Relaxed structures from a DFT study of In on Sn's site in free-standing monolayer 1T-SnSe2

They can include metastable forms and reference structures, such as a clean host or a free molecule. Learned potentials proposed many of the starting structures, and made any amorphous part.

A slab (InSe72Sn35, charge +1), relaxed in HSE06:
108
Lattice="22.9362 0 0 -11.4681 19.8634 0 0 0 19" pbc="T T F"
Se 2.283 0.275 7.691
Se -8.082 18.027 7.658
Se 11.256 17.492 7.824
Se 21.012 1.129 7.881
Se 15.298 11.039 7.938
Se 13.382 14.341 7.885
Se 7.561 17.627 7.94
Se 13.357 1.104 8.039
Se 17.187 1.103 7.972
Se 15.28 4.41 7.991
Se 19.118 4.433 7.951
Se -1.906 7.74 7.974
Se 9.539 7.703 8.035
Se 13.368 7.716 7.985
Se 17.198 7.728 7.962
Se 0.006 11.045 8.02
Se 3.81 11.02 8.036
Se 7.612 10.989 8.008
Se 11.454 11.021 7.962
Se -3.822 11.056 7.971
Se 1.887 14.35 8.035
Se 5.697 14.328 8.001
Se 9.484 14.284 7.959
Se -5.702 14.454 8.041
Se 3.769 17.654 8.004
Se 9.528 1.094 8.133
Se 0.104 4.429 8.06
Se 7.612 4.384 8.132
Se 11.443 4.399 8.058
Se 1.932 7.706 8.08
Se 5.712 7.672 8.072
Se -1.922 14.38 8.07
Se -0.049 17.671 8.071
Se 3.761 4.304 8.21
Se -3.909 17.661 8.188
Se 5.733 1.076 8.257
Sn 13.24 16.592 9.347
In 11.409 19.716 9.372
Sn 17.218 3.306 9.53
Sn 21.037 3.277 9.47
Sn 15.293 6.622 9.539
Sn 19.104 6.614 9.526
Sn -1.921 9.939 9.547
Sn 13.377 9.94 9.519
Sn 17.19 9.93 9.518
Sn 11.439 13.245 9.491
Sn 15.273 13.256 9.467
Sn 9.476 16.526 9.517
Sn 7.662 19.847 9.488
Sn 11.49 0.012 9.648
Sn 15.3 0.003 9.569
Sn 13.396 3.316 9.594
Sn 7.659 6.63 9.644
Sn 11.477 6.629 9.588
Sn -0.048 6.674 9.585
Sn 5.732 9.937 9.602
Sn 9.555 9.934 9.568
Sn 1.907 9.95 9.608
Sn -3.809 13.202 9.577
Sn 0.008 13.24 9.605
Sn 3.819 13.246 9.586
Sn 7.622 13.22 9.556
Sn 1.917 16.558 9.602
Sn 5.709 16.556 9.55
Sn 9.576 3.32 9.679
Sn 3.837 6.673 9.686
Sn -1.867 16.551 9.674
Sn 7.681 0.018 9.767
Sn 5.765 3.324 9.769
Sn 3.847 0.068 9.872
Sn 1.889 3.578 9.914
Sn -5.548 16.443 9.864
Se 0.067 2.108 10.983
Se 11.485 15.449 11.034
Se -7.726 15.537 10.977
Se 15.32 2.215 11.128
Se 19.15 2.199 11.065
Se -1.914 5.49 11.088
Se 13.398 5.534 11.137
Se 17.21 5.518 11.096
Se -3.835 8.831 11.088
Se 15.289 8.846 11.088
Se -0.031 8.856 11.149
Se 11.483 8.851 11.12
Se -1.917 12.119 11.145
Se 5.732 12.143 11.15
Se 9.565 12.142 11.108
Se -5.763 12.159 11.08
Se 13.381 12.173 11.051
Se 7.626 15.429 11.109
Se 3.828 15.451 11.148
Se -9.594 18.676 11.063
Se 9.512 18.73 11.055
Se 5.739 18.768 11.097
Se 11.499 2.216 11.206
Se 9.574 5.541 11.201
Se 7.649 8.844 11.167
Se 3.827 8.876 11.201
Se 1.911 12.146 11.168
Se 0.031 15.438 11.196
Se 1.927 18.76 11.17
Se 7.681 2.229 11.315
Se 3.791 2.251 11.342
Se 5.727 5.556 11.254
Se 1.886 5.702 11.338
Se -3.72 15.358 11.31
Se -5.739 18.717 11.303
Se -1.883 18.74 11.257

A slab (InSe72Sn35, net moment 1 μB), relaxed in HSE06:
108
Lattice="22.9362 0 0 -11.4681 19.8634 0 0 0 19" pbc="T T F"
Se 1.944 1.11 7.891
Se 5.753 1.101 7.91
Se 9.569 1.101 7.925
Se 13.386 1.098 7.942
Se 20.966 1.106 7.922
Se -0.01 4.417 7.887
Se 3.84 4.43 7.895
Se 7.656 4.421 7.916
Se 11.476 4.417 7.929
Se 15.296 4.412 7.938
Se 19.101 4.414 7.922
Se -1.919 7.729 7.917
Se 1.914 7.734 7.909
Se 5.744 7.741 7.921
Se 9.563 7.739 7.935
Se 13.383 7.735 7.94
Se 17.197 7.73 7.93
Se -3.828 11.037 7.939
Se -0.001 11.039 7.934
Se 3.824 11.042 7.943
Se 15.286 11.043 7.947
Se -5.737 14.341 7.945
Se -1.911 14.343 7.942
Se -7.65 17.638 7.927
Se -3.817 17.649 7.928
Se 0.003 17.65 7.943
Se 11.453 17.583 7.947
Se 17.203 1.091 7.96
Se 7.65 11.051 7.954
Se 11.469 11.055 7.962
Se 1.91 14.344 7.952
Se 5.732 14.346 7.967
Se 13.371 14.349 7.967
Se 9.556 14.358 7.988
Se 3.822 17.648 7.959
Se 7.639 17.642 7.974
Sn 1.918 3.289 9.425
In -0.002 0 9.493
Sn 3.81 0.011 9.458
Sn 7.646 0.005 9.48
Sn 11.468 0 9.499
Sn 5.737 3.309 9.468
Sn 9.559 3.311 9.483
Sn 13.382 3.308 9.496
Sn 17.205 3.301 9.509
Sn 21.029 3.289 9.464
Sn 0.004 6.608 9.453
Sn 3.829 6.616 9.466
Sn 7.648 6.622 9.485
Sn 11.469 6.623 9.493
Sn 15.291 6.619 9.5
Sn 19.113 6.615 9.483
Sn -5.734 9.932 9.501
Sn -1.91 9.927 9.489
Sn 1.911 9.926 9.491
Sn 5.734 9.932 9.502
Sn 9.556 9.937 9.514
Sn 13.378 9.937 9.515
Sn -7.645 13.249 9.518
Sn -3.823 13.246 9.502
Sn -0.001 13.241 9.509
Sn 3.82 13.242 9.518
Sn 7.639 13.247 9.537
Sn 11.464 13.256 9.55
Sn -9.562 16.575 9.533
Sn -5.737 16.564 9.49
Sn -1.913 16.556 9.503
Sn 1.909 16.552 9.517
Sn 5.731 16.554 9.533
Sn 3.822 19.859 9.518
Sn 7.659 19.853 9.542
Sn 9.55 16.575 9.575
Se 3.83 2.221 11.026
Se 7.647 2.215 11.041
Se -1.903 5.513 11.034
Se 1.912 5.505 11.015
Se 5.736 5.517 11.035
Se 9.558 5.519 11.049
Se -0.001 8.809 11.042
Se 3.818 8.812 11.05
Se -5.734 18.773 11.039
Se 11.465 2.213 11.055
Se 15.285 2.214 11.071
Se 19.118 2.227 11.071
Se 0.015 2.282 11.051
Se 13.379 5.52 11.058
Se 17.205 5.522 11.056
Se -3.818 8.82 11.056
Se 7.644 8.821 11.061
Se 11.469 8.824 11.069
Se 15.296 8.827 11.064
Se -5.729 12.135 11.072
Se -1.915 12.13 11.063
Se 1.905 12.125 11.068
Se 5.724 12.123 11.082
Se 9.554 12.13 11.094
Se 13.387 12.135 11.086
Se -0.009 15.447 11.071
Se 3.811 15.444 11.085
Se 7.629 15.434 11.107
Se 11.478 15.449 11.113
Se -7.634 15.452 11.077
Se -3.828 15.453 11.062
Se -9.501 18.762 11.074
Se -1.918 18.766 11.056
Se 1.899 18.763 11.073
Se 5.715 18.764 11.089
Se 9.526 18.756 11.107

A slab (InSe72Sn35, net moment 1 μB), relaxed in HSE06:
108
Lattice="22.9362 0 0 -11.4681 19.8634 0 0 0 19" pbc="T T F"
Se 1.959 1.108 7.897
Se 5.747 1.098 7.935
Se 9.561 1.102 7.94
Se 13.374 1.102 7.94
Se 17.188 1.098 7.934
Se 20.978 1.109 7.896
Se 0 4.421 7.883
Se 3.841 4.429 7.909
Se 7.65 4.421 7.935
Se 11.468 4.421 7.939
Se 15.285 4.421 7.934
Se 19.094 4.429 7.907
Se -1.917 7.734 7.924
Se 1.917 7.734 7.925
Se 5.743 7.738 7.937
Se 13.377 7.739 7.95
Se 17.193 7.739 7.936
Se 0 11.038 7.95
Se -3.817 17.648 7.949
Se 3.817 17.648 7.948
Se 11.469 17.573 7.942
Se 9.558 7.739 7.95
Se -3.825 11.039 7.954
Se 3.825 11.039 7.955
Se 7.65 11.048 7.962
Se 15.286 11.048 7.962
Se 11.468 11.056 7.973
Se -5.733 14.343 7.965
Se -1.909 14.342 7.959
Se 1.909 14.342 7.959
Se 5.733 14.343 7.965
Se 9.56 14.353 7.983
Se 13.376 14.353 7.983
Se -7.643 17.638 7.951
Se 0 17.65 7.952
Se 7.643 17.637 7.95
Sn 1.916 3.289 9.432
Sn 21.02 3.289 9.431
In 0 -0.001 9.475
Sn 3.81 0.001 9.495
Sn 7.646 0.001 9.503
Sn 11.468 0.001 9.506
Sn 15.29 0.002 9.502
Sn 19.126 0.002 9.491
Sn 5.735 3.305 9.49
Sn 9.557 3.311 9.498
Sn 13.379 3.311 9.498
Sn 17.2 3.306 9.489
Sn 0 6.607 9.46
Sn 3.827 6.616 9.483
Sn 7.647 6.621 9.505
Sn 11.468 6.624 9.506
Sn 15.289 6.622 9.503
Sn 19.108 6.616 9.482
Sn -5.734 9.933 9.514
Sn -1.911 9.927 9.505
Sn 1.91 9.927 9.505
Sn 5.734 9.933 9.516
Sn 9.557 9.939 9.527
Sn 13.379 9.939 9.526
Sn -7.641 13.25 9.537
Sn -3.821 13.245 9.522
Sn 0 13.242 9.524
Sn 3.821 13.245 9.522
Sn 7.641 13.25 9.537
Sn -5.733 16.561 9.517
Sn -1.911 16.555 9.519
Sn 1.911 16.556 9.519
Sn 5.733 16.561 9.516
Sn 11.468 13.259 9.557
Sn -9.554 16.578 9.558
Sn 9.555 16.578 9.557
Se 3.821 2.226 11.044
Se 19.115 2.225 11.042
Se -0.001 2.285 11.041
Se -1.906 5.501 11.027
Se 1.905 5.501 11.028
Se 7.648 2.216 11.061
Se 11.468 2.214 11.064
Se 15.289 2.216 11.06
Se 5.732 5.517 11.053
Se 9.557 5.52 11.065
Se 13.379 5.52 11.065
Se 17.203 5.517 11.052
Se -3.818 8.814 11.065
Se 0 8.805 11.054
Se 3.817 8.814 11.066
Se 7.642 8.826 11.075
Se 11.468 8.827 11.081
Se 15.294 8.825 11.075
Se -5.727 12.131 11.089
Se -1.911 12.128 11.079
Se 1.91 12.128 11.08
Se 5.727 12.131 11.09
Se 9.551 12.137 11.1
Se 13.384 12.137 11.099
Se -7.632 15.446 11.097
Se 0 15.45 11.082
Se 7.632 15.448 11.097
Se -3.821 15.451 11.082
Se 3.821 15.451 11.082
Se 11.468 15.455 11.117
Se -9.518 18.768 11.084
Se -5.726 18.772 11.065
Se -1.909 18.767 11.072
Se 1.909 18.768 11.071
Se 5.727 18.773 11.063
Se 9.517 18.768 11.082

A slab (InSe72Sn35, charge -1), relaxed in r2SCAN+rVV10:
108
Lattice="22.8928 0 0 -11.4464 19.8258 0 0 0 19" pbc="T T F"
Se 1.948 1.126 7.908
Se 5.732 1.098 7.929
Se 9.542 1.1 7.923
Se 13.352 1.1 7.927
Se 17.161 1.099 7.936
Se 20.942 1.126 7.913
Se -0.002 4.415 7.91
Se 3.816 4.414 7.93
Se 7.629 4.404 7.926
Se 11.447 4.404 7.926
Se 15.264 4.404 7.932
Se 19.075 4.414 7.936
Se -1.909 7.717 7.919
Se 1.907 7.717 7.916
Se 5.723 7.713 7.922
Se 9.538 7.71 7.924
Se 13.356 7.71 7.927
Se 17.169 7.712 7.927
Se -3.814 11.015 7.921
Se -0.001 11.018 7.92
Se 3.813 11.016 7.919
Se 7.629 11.013 7.923
Se 11.447 11.016 7.928
Se 15.265 11.011 7.925
Se -5.717 14.315 7.916
Se -1.905 14.316 7.92
Se 1.905 14.317 7.921
Se 5.717 14.316 7.918
Se 9.533 14.313 7.932
Se 13.36 14.312 7.931
Se -7.623 17.617 7.908
Se -3.808 17.618 7.915
Se 0.001 17.621 7.921
Se 3.809 17.62 7.92
Se 7.622 17.618 7.912
Se 11.446 17.575 7.91
In 0.001 -0.001 9.502
Sn 3.781 0 9.496
Sn 7.623 0 9.495
Sn 11.446 0 9.498
Sn 15.27 0 9.502
Sn 19.111 0.001 9.503
Sn -1.891 3.274 9.503
Sn 1.89 3.274 9.498
Sn 5.709 3.297 9.503
Sn 9.534 3.302 9.499
Sn 13.358 3.302 9.503
Sn 17.182 3.297 9.511
Sn -3.811 6.601 9.501
Sn 0 6.593 9.49
Sn 3.811 6.601 9.496
Sn 7.627 6.606 9.498
Sn 11.446 6.608 9.499
Sn 15.266 6.606 9.504
Sn -5.723 9.913 9.499
Sn -1.908 9.908 9.495
Sn 1.907 9.908 9.493
Sn 5.723 9.913 9.496
Sn 9.539 9.917 9.5
Sn 13.354 9.917 9.501
Sn -7.635 13.224 9.497
Sn -3.819 13.22 9.494
Sn 0 13.217 9.496
Sn 3.819 13.219 9.494
Sn 7.635 13.224 9.498
Sn 11.446 13.232 9.506
Sn -5.736 16.53 9.487
Sn -1.912 16.523 9.493
Sn 1.911 16.523 9.496
Sn 5.735 16.529 9.492
Sn -9.556 16.55 9.498
Sn 9.554 16.551 9.5
Se 3.826 2.207 11.085
Se 7.637 2.207 11.075
Se 11.445 2.205 11.075
Se 15.255 2.207 11.083
Se 19.069 2.208 11.092
Se 0.002 2.252 11.09
Se -1.913 5.514 11.067
Se 1.915 5.514 11.064
Se 5.73 5.51 11.075
Se 9.541 5.509 11.073
Se 13.35 5.509 11.077
Se 17.163 5.511 11.083
Se -3.818 8.814 11.073
Se 0 8.81 11.067
Se 3.818 8.813 11.069
Se 7.632 8.81 11.073
Se 11.446 8.808 11.075
Se 15.26 8.811 11.077
Se -5.723 12.113 11.071
Se -1.909 12.115 11.07
Se 1.909 12.115 11.069
Se 5.723 12.111 11.07
Se 9.539 12.108 11.078
Se 13.354 12.109 11.078
Se -7.628 15.411 11.063
Se -3.817 15.421 11.066
Se -0.001 15.421 11.07
Se 3.817 15.42 11.069
Se 7.628 15.41 11.066
Se 11.447 15.41 11.087
Se -9.494 18.7 11.088
Se -5.713 18.726 11.062
Se -1.905 18.725 11.07
Se 1.904 18.725 11.073
Se 5.714 18.726 11.068
Se 9.497 18.699 11.091

A slab (InSe72Sn35, charge -1), relaxed in HSE06:
108
Lattice="22.9362 0 0 -11.4681 19.8634 0 0 0 19" pbc="T T F"
Se 1.962 1.132 7.921
Se 9.559 1.11 7.949
Se 13.374 1.11 7.943
Se 17.192 1.106 7.943
Se 20.977 1.132 7.915
Se 0.002 4.423 7.917
Se 19.107 4.422 7.945
Se -1.913 7.727 7.92
Se 1.916 7.727 7.924
Se 17.195 7.725 7.944
Se -3.827 11.033 7.921
Se 0.001 11.035 7.911
Se 3.828 11.031 7.923
Se 7.649 11.028 7.948
Se 15.287 11.029 7.947
Se -5.733 14.343 7.923
Se -1.911 14.346 7.911
Se 1.912 14.345 7.909
Se 5.734 14.34 7.919
Se 9.554 14.334 7.948
Se 13.384 14.336 7.95
Se 11.469 17.599 7.918
Se -7.637 17.653 7.92
Se -3.819 17.659 7.924
Se -0.001 17.662 7.921
Se 3.819 17.657 7.916
Se 7.639 17.651 7.913
Se 5.745 1.106 7.954
Se 3.831 4.422 7.954
Se 7.647 4.415 7.967
Se 11.466 4.417 7.967
Se 15.288 4.416 7.958
Se 5.742 7.724 7.952
Se 9.558 7.723 7.97
Se 13.376 7.724 7.966
Se 11.468 11.032 7.963
In 0.001 -0.002 9.491
Sn 3.791 0 9.5
Sn 7.638 0 9.502
Sn 11.469 0 9.498
Sn 15.299 0 9.492
Sn 19.147 0 9.49
Sn -1.894 3.282 9.493
Sn 1.895 3.283 9.499
Sn 5.722 3.303 9.524
Sn 9.553 3.309 9.526
Sn 13.384 3.309 9.52
Sn 17.215 3.303 9.511
Sn -3.819 6.614 9.495
Sn 0 6.606 9.479
Sn 3.819 6.615 9.503
Sn 7.642 6.619 9.528
Sn 11.468 6.621 9.532
Sn 15.295 6.619 9.519
Sn -5.734 9.931 9.497
Sn -1.91 9.927 9.474
Sn 1.911 9.927 9.477
Sn 5.734 9.932 9.502
Sn 9.557 9.936 9.525
Sn 13.379 9.936 9.523
Sn -7.649 13.249 9.499
Sn -3.826 13.245 9.475
Sn 0.001 13.242 9.467
Sn 3.826 13.245 9.474
Sn 7.649 13.249 9.497
Sn 11.468 13.257 9.517
Sn -9.572 16.58 9.498
Sn -5.746 16.56 9.482
Sn -1.915 16.554 9.476
Sn 1.916 16.554 9.472
Sn 5.747 16.56 9.475
Sn 9.572 16.58 9.494
Se -1.916 5.526 11.043
Se 1.914 5.527 11.049
Se -3.819 8.833 11.048
Se 0 8.83 11.036
Se -1.908 12.14 11.031
Se 1.91 12.141 11.032
Se -7.639 15.441 11.048
Se -3.82 15.448 11.037
Se 0.001 15.447 11.03
Se 3.822 15.449 11.033
Se 7.638 15.442 11.043
Se -5.724 18.758 11.05
Se 1.91 18.754 11.047
Se 5.725 18.758 11.04
Se 3.828 2.21 11.08
Se 7.65 2.205 11.08
Se 11.47 2.201 11.076
Se 15.289 2.205 11.07
Se 19.106 2.21 11.071
Se -0.001 2.262 11.071
Se 5.734 5.522 11.082
Se 9.558 5.517 11.091
Se 13.381 5.517 11.086
Se 17.202 5.521 11.071
Se 3.819 8.835 11.054
Se 7.641 8.832 11.08
Se 11.469 8.829 11.089
Se 15.296 8.83 11.075
Se -5.726 12.138 11.05
Se 5.727 12.14 11.051
Se 9.553 12.138 11.076
Se 13.383 12.137 11.076
Se 11.467 15.442 11.075
Se -9.51 18.732 11.073
Se 9.509 18.733 11.068
Se -1.906 18.753 11.052

A slab (InSe72Sn35, charge -2, net moment 1 μB), relaxed in r2SCAN+rVV10:
108
Lattice="22.8928 0 0 -11.4464 19.8258 0 0 0 19" pbc="T T F"
Se 1.95 1.129 7.908
Se 5.745 1.105 7.949
Se 9.53 1.109 7.948
Se 13.358 1.107 7.936
Se 17.149 1.103 7.925
Se 20.953 1.126 7.892
Se 0.005 4.408 7.902
Se 3.824 4.417 7.943
Se 15.259 4.395 7.937
Se 19.073 4.418 7.926
Se -1.918 7.726 7.92
Se 1.924 7.723 7.924
Se 5.719 7.718 7.945
Se 13.34 7.717 7.95
Se 17.176 7.72 7.935
Se -3.816 11.005 7.937
Se -0.001 11.02 7.934
Se 3.819 11.002 7.934
Se 7.63 11.008 7.946
Se 15.262 11.012 7.948
Se -5.728 14.319 7.938
Se -1.896 14.323 7.94
Se 1.892 14.322 7.933
Se 5.729 14.314 7.924
Se 9.525 14.309 7.941
Se 13.371 14.311 7.948
Se -7.621 17.609 7.922
Se -3.811 17.621 7.94
Se -0.003 17.61 7.938
Se 3.805 17.618 7.922
Se 7.623 17.605 7.902
Se 11.449 17.569 7.907
Se 7.634 4.394 7.953
Se 11.443 4.407 7.952
Se 9.552 7.714 7.953
Se 11.448 11 7.952
In -0.001 0.001 9.489
Sn 3.781 0.001 9.509
Sn 7.623 0 9.522
Sn 11.446 0 9.519
Sn 15.269 -0.001 9.501
Sn 19.111 -0.001 9.483
Sn -1.889 3.275 9.483
Sn 1.892 3.276 9.498
Sn 5.711 3.299 9.527
Sn 9.535 3.303 9.53
Sn 13.358 3.302 9.519
Sn 17.183 3.297 9.503
Sn -3.811 6.602 9.5
Sn 0.001 6.595 9.49
Sn 3.813 6.603 9.511
Sn 7.628 6.607 9.53
Sn 11.447 6.608 9.53
Sn 15.266 6.606 9.518
Sn -5.723 9.913 9.518
Sn -1.907 9.909 9.507
Sn 1.907 9.91 9.508
Sn 5.723 9.913 9.519
Sn 9.539 9.916 9.53
Sn 13.354 9.916 9.529
Sn -7.635 13.223 9.52
Sn -3.819 13.22 9.517
Sn 0 13.217 9.515
Sn 3.818 13.219 9.508
Sn 7.634 13.223 9.511
Sn 11.446 13.23 9.526
Sn -5.737 16.528 9.51
Sn -1.912 16.523 9.518
Sn 1.911 16.523 9.507
Sn 5.736 16.527 9.49
Sn 9.556 16.549 9.495
Sn -9.557 16.551 9.508
Se -0.003 2.25 11.079
Se 3.815 2.216 11.099
Se 7.634 2.205 11.104
Se 11.448 2.214 11.101
Se 15.265 2.202 11.084
Se 19.074 2.212 11.076
Se -1.922 5.505 11.061
Se 1.918 5.507 11.07
Se 5.712 5.507 11.103
Se 9.552 5.502 11.108
Se 13.345 5.501 11.1
Se 17.181 5.5 11.085
Se -3.814 8.808 11.083
Se -0.002 8.818 11.078
Se 3.815 8.812 11.088
Se 7.627 8.825 11.105
Se 11.448 8.808 11.106
Se 15.263 8.82 11.1
Se -5.733 12.108 11.096
Se -1.896 12.107 11.09
Se 1.896 12.111 11.088
Se 5.732 12.111 11.089
Se 9.525 12.11 11.102
Se 13.364 12.107 11.104
Se -7.633 15.415 11.082
Se -3.82 15.434 11.092
Se 0.003 15.421 11.089
Se 3.818 15.435 11.079
Se 7.63 15.416 11.068
Se 11.442 15.426 11.098
Se -9.512 18.702 11.093
Se -5.713 18.724 11.084
Se -1.917 18.72 11.097
Se 1.92 18.719 11.085
Se 5.71 18.724 11.062
Se 9.502 18.7 11.079

A slab (InSe72Sn35, charge +2, net moment 1 μB), relaxed in HSE06:
108
Lattice="22.9362 0 0 -11.4681 19.8634 0 0 0 19" pbc="T T F"
Se 1.121 1.417 7.344
Se 21.821 1.418 7.345
Se 3.827 4.374 7.806
Se 19.11 4.373 7.811
Se -0.002 4.708 7.763
Se 7.649 4.389 7.892
Se 11.469 4.406 7.92
Se 15.288 4.389 7.895
Se 5.746 7.739 7.899
Se 9.563 7.748 7.933
Se 13.374 7.748 7.935
Se 17.191 7.738 7.902
Se -1.933 7.813 7.895
Se 1.932 7.813 7.893
Se 9.547 1.077 7.965
Se 13.39 1.077 7.966
Se -3.851 11.09 7.975
Se -0.001 11.069 7.969
Se 3.85 11.09 7.972
Se 7.667 11.084 8.015
Se 15.27 11.084 8.018
Se -1.927 14.361 8.029
Se 1.926 14.361 8.027
Se 0 17.636 8.017
Se 5.656 0.974 8.104
Se 17.281 0.974 8.107
Se 11.469 11.101 8.053
Se -5.782 14.405 8.096
Se 5.782 14.406 8.093
Se -3.875 17.637 8.105
Se 3.874 17.637 8.104
Se 9.585 14.455 8.224
Se 13.352 14.455 8.225
Se -7.746 17.764 8.327
Se 7.745 17.765 8.327
Se 11.467 17.851 8.556
Sn -1.834 3.429 9.272
Sn 1.834 3.43 9.266
Sn 5.738 3.294 9.43
Sn 17.198 3.294 9.434
Sn -3.822 6.65 9.426
Sn 3.822 6.65 9.422
Sn 9.561 3.314 9.491
Sn 13.375 3.314 9.492
Sn 7.648 6.612 9.459
Sn 11.468 6.619 9.484
Sn 15.288 6.612 9.462
Sn 0 6.747 9.457
Sn 5.738 9.932 9.524
Sn 17.198 9.932 9.528
Sn -1.929 9.969 9.516
Sn 1.929 9.969 9.513
Sn 0 19.861 9.54
Sn 7.716 0.001 9.602
Sn 15.22 0.001 9.603
Sn 9.558 9.92 9.559
Sn 13.378 9.92 9.561
Sn -3.823 13.237 9.597
Sn 0 13.243 9.569
Sn 3.822 13.237 9.594
Sn -1.896 16.54 9.612
Sn 1.896 16.54 9.611
Sn 7.644 13.223 9.667
Sn 11.468 13.222 9.732
Sn 15.292 13.223 9.67
Sn -5.692 16.503 9.746
Sn 5.692 16.503 9.745
Sn 9.553 16.52 9.954
Sn 13.382 16.52 9.954
Sn -7.415 19.713 10.031
Sn 7.414 19.713 10.034
In 11.467 19.607 10.534
Se 3.64 2.237 10.948
Se 0.001 2.319 10.915
Se 19.295 2.237 10.952
Se -1.911 5.492 10.956
Se 1.913 5.491 10.952
Se 5.689 5.48 10.984
Se 9.542 5.511 11.04
Se 13.394 5.511 11.042
Se 17.247 5.48 10.988
Se 7.621 2.235 11.079
Se 11.468 2.22 11.07
Se 15.314 2.234 11.081
Se -3.818 8.796 11.056
Se 0.001 8.838 11.074
Se 3.818 8.796 11.053
Se 7.624 8.781 11.073
Se 11.468 8.789 11.098
Se 15.311 8.781 11.076
Se -1.903 12.117 11.131
Se 1.904 12.117 11.129
Se -5.709 12.093 11.159
Se 5.709 12.093 11.156
Se 9.536 12.079 11.216
Se 13.4 12.08 11.218
Se -3.765 15.405 11.223
Se 0 15.432 11.168
Se 3.765 15.404 11.222
Se -1.867 18.769 11.156
Se 1.866 18.769 11.156
Se -7.563 15.381 11.336
Se 7.562 15.38 11.335
Se -5.515 18.704 11.401
Se 5.514 18.702 11.402
Se 11.468 15.364 11.454
Se -9.325 18.666 11.654
Se 9.324 18.665 11.656

A slab (InSe72Sn35, charge +1, net moment 2 μB), relaxed in HSE06:
108
Lattice="22.9362 0 0 -11.4681 19.8634 0 0 0 19" pbc="T T F"
Se 1.953 1.13 7.916
Se 5.735 1.102 7.926
Se 9.554 1.09 7.919
Se 13.38 1.09 7.917
Se 17.204 1.102 7.927
Se 20.979 1.13 7.917
Se 0 4.424 7.947
Se 3.819 4.419 7.933
Se 7.631 4.406 7.908
Se 11.466 4.402 7.888
Se 15.303 4.407 7.906
Se 19.118 4.417 7.933
Se 5.718 7.727 7.925
Se 9.545 7.725 7.887
Se 13.388 7.726 7.887
Se 17.217 7.728 7.923
Se 7.631 11.04 7.914
Se 11.468 11.045 7.896
Se 15.304 11.041 7.914
Se -5.722 14.345 7.949
Se 5.723 14.346 7.949
Se 13.384 14.349 7.918
Se 9.553 14.351 7.919
Se 11.465 17.609 7.914
Se -7.639 17.655 7.933
Se 7.641 17.657 7.938
Se -1.905 7.733 7.966
Se 1.907 7.734 7.967
Se -3.809 11.04 7.966
Se 0.001 11.041 7.988
Se 3.81 11.039 7.967
Se -1.903 14.343 7.981
Se 1.905 14.343 7.981
Se 0 17.645 7.962
Se -3.815 17.65 7.952
Se 3.817 17.651 7.951
Sn 11.467 6.62 9.435
Sn 3.819 0.001 9.495
Sn 7.649 -0.001 9.5
Sn 11.468 0 9.498
Sn 15.287 0.001 9.497
Sn 19.117 0.001 9.505
In 22.93 0.002 9.494
Sn -1.91 3.307 9.505
Sn 1.91 3.306 9.502
Sn 5.733 3.31 9.498
Sn 9.556 3.31 9.464
Sn 13.379 3.311 9.462
Sn 17.201 3.31 9.497
Sn -3.825 6.624 9.508
Sn 0 6.622 9.521
Sn 3.823 6.625 9.512
Sn 7.644 6.62 9.466
Sn 15.29 6.62 9.465
Sn -5.734 9.932 9.499
Sn -1.911 9.933 9.544
Sn 1.911 9.934 9.546
Sn 5.734 9.932 9.5
Sn 9.557 9.93 9.456
Sn 13.379 9.93 9.456
Sn -7.644 13.239 9.491
Sn -3.822 13.243 9.534
Sn 3.823 13.244 9.534
Sn 7.645 13.239 9.49
Sn 11.468 13.241 9.482
Sn -9.56 16.556 9.494
Sn -5.733 16.554 9.502
Sn -1.91 16.553 9.535
Sn 1.912 16.554 9.534
Sn 5.734 16.554 9.503
Sn 9.558 16.557 9.5
Sn 0.001 13.244 9.564
Se 7.652 2.213 11.047
Se 11.468 2.218 11.035
Se 15.282 2.213 11.045
Se 9.563 5.52 11.018
Se 13.371 5.52 11.017
Se 17.189 5.518 11.05
Se 7.658 8.824 11.034
Se 11.467 8.821 11.012
Se 15.278 8.823 11.034
Se 9.561 12.129 11.035
Se 13.374 12.13 11.036
Se 3.828 2.207 11.064
Se 19.106 2.209 11.067
Se 0.002 2.253 11.087
Se -1.916 5.513 11.083
Se 1.915 5.512 11.084
Se 5.746 5.518 11.052
Se -3.836 8.822 11.085
Se 0 8.819 11.106
Se 3.837 8.823 11.088
Se -5.749 12.135 11.076
Se -1.92 12.138 11.112
Se 1.923 12.139 11.113
Se 5.75 12.136 11.076
Se -7.65 15.447 11.066
Se 7.649 15.446 11.069
Se 11.469 15.439 11.055
Se -3.835 15.457 11.092
Se 0.002 15.462 11.109
Se 3.836 15.458 11.092
Se -9.516 18.737 11.078
Se 9.516 18.736 11.085
Se -5.736 18.762 11.071
Se -1.912 18.773 11.079
Se 1.914 18.774 11.078
Se 5.733 18.762 11.073
